Relaxed surfaces of GaS (R3m)

Miller indices refer to the conventional cell with roughly a = 3.6 Å, c = 23.9 Å. A slab's termination, or an adsorbate's site, needn't be the most stable one. Unless it was free, the lattice is the bulk crystal's, which may come from another functional.

A (1 0 -1 10) slab (14 Ga and 14 S atoms), relaxed in r2SCAN with the first 12 atoms held:
28
Lattice="3.5944 0 0 0 13.1413 0 0 0 27.1051" pbc="T T F"
S 0 12.026 10.79
Ga 0 8.234 12.289
Ga 1.797 12.191 12.269
S 1.797 6.76 12.494
S 1.797 1.343 12.7
Ga 0 1.508 14.179
Ga 1.797 10.691 14.199
S 0 9.218 14.405
S 0 3.801 14.611
Ga 0 0.008 16.109
Ga 1.797 3.966 16.09
S 1.797 11.676 16.315
S 1.797 3.41 7
S 0 6.761 7.115
Ga 0 4.443 7.763
Ga 1.797 7.313 8.451
S 1.797 9.618 8.846
S 0 4.388 10.187
Ga 1.797 5.824 10.35
Ga 0 9.721 10.325
S 1.797 6.312 16.386
Ga 0 6.551 17.803
Ga 1.797 2.465 18.034
S 0 1.005 18.251
S 0 8.557 18.865
Ga 0 4.9 19.651
S 1.797 3.497 20.176
Ga 1.797 7.461 20.173
